Relaxed point defects in RbGdO2 (R-3m)

Each is one defect in a periodic cell, named by the atoms that it adds and removes. Nearby atoms may have rearranged, and its site needn't be the most stable one. Unless it was free, the lattice is the bulk crystal's, which may come from another functional.

One interstitial O atom (Gd4O9Rb4), relaxed in r2SCAN with the lattice free:
17
Lattice="2.0082 1.1592 6.6934 3.6752 6.1922 0.2118 -3.5258 6.1064 0.0003" pbc="T T T"
Rb -1.698 3.11 0.007
Rb -3.438 6.124 0.007
Rb 0.407 6.335 0.292
O 0.19 4.145 2.183
O -1.598 7.241 2.183
O 0.161 10.262 2.327
O 1.982 7.243 2.394
Gd 0.128 2.103 3.337
Gd 1.925 11.282 3.386
Gd 1.963 5.196 3.519
Gd 0.199 8.25 3.519
O -0.182 5.995 4.487
O 1.903 3.127 4.607
O 3.798 6.197 4.597
O 1.983 9.34 4.597
O 0.876 6.605 5.257
Rb 0.384 10.392 6.794
